Relaxed surfaces of MnZn (Fd-3m)

Miller indices refer to the conventional cell with roughly a = 6.1 Å. A slab's termination, or an adsorbate's site, needn't be the most stable one. Unless it was free, the lattice is the bulk crystal's, which may come from another functional.

A (110) slab (8 Mn and 8 Zn atoms), relaxed in RPBE:
16
Lattice="4.311 0 0 0 6.0967 0 0 0 20.7465" pbc="T T F"
Mn 0 0.095 7.125
Mn 2.155 1.43 7.124
Zn 0 2.955 7.11
Zn 2.155 4.666 7.108
Mn 2.155 3.028 9.185
Mn 0 4.593 9.186
Zn 2.155 0.033 9.37
Zn 0 1.491 9.372
Zn 0 3.081 11.377
Zn 2.155 4.539 11.375
Mn 2.155 1.544 11.56
Mn 0 6.076 11.561
Zn 0 1.617 13.639
Mn 2.155 3.144 13.622
Mn 0 4.478 13.622
Zn 2.155 6.003 13.637

A (110) slab with H added as an adsorbate (1 H, 16 Mn and 16 Zn atoms), relaxed in RPBE with the first 16 atoms held:
33
Lattice="4.311 6.0967 0 -4.311 6.0967 0 0 0 20.7465" pbc="T T F"
Mn 0 0.095 5.875
Zn 0 2.955 5.86
Zn -2.155 4.666 5.858
Zn 2.155 4.666 5.858
Mn 0 6.192 5.875
Mn -2.155 7.526 5.874
Mn 2.155 7.526 5.874
Zn 0 9.052 5.86
Mn 0 4.593 7.936
Mn -2.155 9.124 7.935
Mn 2.155 9.124 7.935
Mn 0 10.689 7.936
Zn 0 1.491 8.122
Zn -2.155 6.13 8.12
Zn 2.155 6.13 8.12
Zn 0 7.588 8.122
Zn -0.005 3.08 10.109
Zn -2.166 4.522 10.149
Zn 2.147 4.54 10.108
Zn -0.003 9.194 10.15
Mn -0.007 6.053 10.272
Mn 2.152 7.645 10.313
Mn -2.161 7.663 10.271
Mn -0.009 12.167 10.313
Zn -2.172 6.065 12.329
Zn 0 7.651 12.331
Zn -0.027 1.631 12.381
Mn -2.194 3.122 12.421
Mn 2.161 3.15 12.357
Mn -0.02 4.47 12.359
Zn 2.168 5.989 12.383
Mn 0.022 10.592 12.422
H 1.078 9.917 13.655

A (110) slab with H added as an adsorbate (1 H, 16 Mn and 16 Zn atoms, net moment 0.6 μB), relaxed in RPBE with the first 16 atoms held:
33
Lattice="4.311 6.0967 0 -4.311 6.0967 0 0 0 20.7465" pbc="T T F"
Mn 0 0.095 5.875
Zn 0 2.955 5.86
Zn -2.155 4.666 5.858
Zn 2.155 4.666 5.858
Mn 0 6.192 5.875
Mn -2.155 7.526 5.874
Mn 2.155 7.526 5.874
Zn 0 9.052 5.86
Mn 0 4.593 7.936
Mn -2.155 9.124 7.935
Mn 2.155 9.124 7.935
Mn 0 10.689 7.936
Zn 0 1.491 8.122
Zn -2.155 6.13 8.12
Zn 2.155 6.13 8.12
Zn 0 7.588 8.122
Zn 2.155 4.541 10.108
Zn -2.155 4.553 10.109
Zn -0.015 3.094 10.155
Zn 0.015 9.191 10.155
Mn 0.006 6.08 10.319
Mn 2.155 7.636 10.295
Mn -2.155 7.673 10.258
Mn -0.006 12.177 10.319
Mn -2.155 3.08 12.272
Zn -2.155 6.133 12.311
Zn -0.019 1.613 12.415
Mn 2.155 3.154 12.356
Zn 2.155 5.987 12.382
Zn 0.019 7.71 12.415
Mn -0.043 4.461 12.452
Mn 0.043 10.557 12.452
H -2.155 4.54 13.323

A (110) slab with OH added as an adsorbate (1 H, 16 Mn, 1 O and 16 Zn atoms, net moment 0.1 μB), relaxed in RPBE with the first 16 atoms held:
34
Lattice="4.311 6.0967 0 -4.311 6.0967 0 0 0 20.7465" pbc="T T F"
Mn 0 0.095 5.875
Zn 0 2.955 5.86
Zn -2.155 4.666 5.858
Zn 2.155 4.666 5.858
Mn 0 6.192 5.875
Mn -2.155 7.526 5.874
Mn 2.155 7.526 5.874
Zn 0 9.052 5.86
Mn 0 4.593 7.936
Mn -2.155 9.124 7.935
Mn 2.155 9.124 7.935
Mn 0 10.689 7.936
Zn 0 1.491 8.122
Zn -2.155 6.13 8.12
Zn 2.155 6.13 8.12
Zn 0 7.588 8.122
Zn -2.179 4.554 10.109
Zn -0.012 9.159 10.118
Zn -0.016 3.14 10.202
Zn 2.141 4.488 10.189
Mn 2.16 7.692 10.207
Mn -0.033 12.119 10.208
Mn -0.004 6.079 10.315
Mn -2.186 7.638 10.319
Zn -0.014 1.479 12.27
Mn -2.162 3.125 12.337
Zn 2.127 6.136 12.273
Mn -0.037 10.597 12.341
Zn -2.152 5.99 12.402
Zn -0.041 7.719 12.41
Mn 2.113 3.102 12.544
Mn 0.011 4.529 12.566
O 1.03 3.731 14.12
H 1.481 4.372 14.694

A (110) slab (16 Mn and 16 Zn atoms), relaxed in RPBE with the first 16 atoms held:
32
Lattice="4.311 6.0967 0 -4.311 6.0967 0 0 0 20.7465" pbc="T T F"
Mn 0 0.095 5.875
Zn 0 2.955 5.86
Zn -2.155 4.666 5.858
Zn 2.155 4.666 5.858
Mn 0 6.192 5.875
Mn -2.155 7.526 5.874
Mn 2.155 7.526 5.874
Zn 0 9.052 5.86
Mn 0 4.593 7.936
Mn -2.155 9.124 7.935
Mn 2.155 9.124 7.935
Mn 0 10.689 7.936
Zn 0 1.491 8.122
Zn -2.155 6.13 8.12
Zn 2.155 6.13 8.12
Zn 0 7.588 8.122
Zn -0.008 3.084 10.134
Zn -2.164 4.542 10.129
Zn 2.152 4.538 10.132
Zn -0.004 9.174 10.131
Mn -0.004 6.077 10.31
Mn -2.162 7.639 10.309
Mn 2.152 7.637 10.308
Mn -0.006 12.176 10.309
Zn -0.001 1.612 12.399
Mn -2.16 3.135 12.374
Mn 2.153 3.143 12.381
Mn -0.004 4.477 12.385
Zn -2.156 6.005 12.396
Zn 2.15 6.008 12.399
Zn -0.006 7.71 12.397
Mn -0.002 10.581 12.375
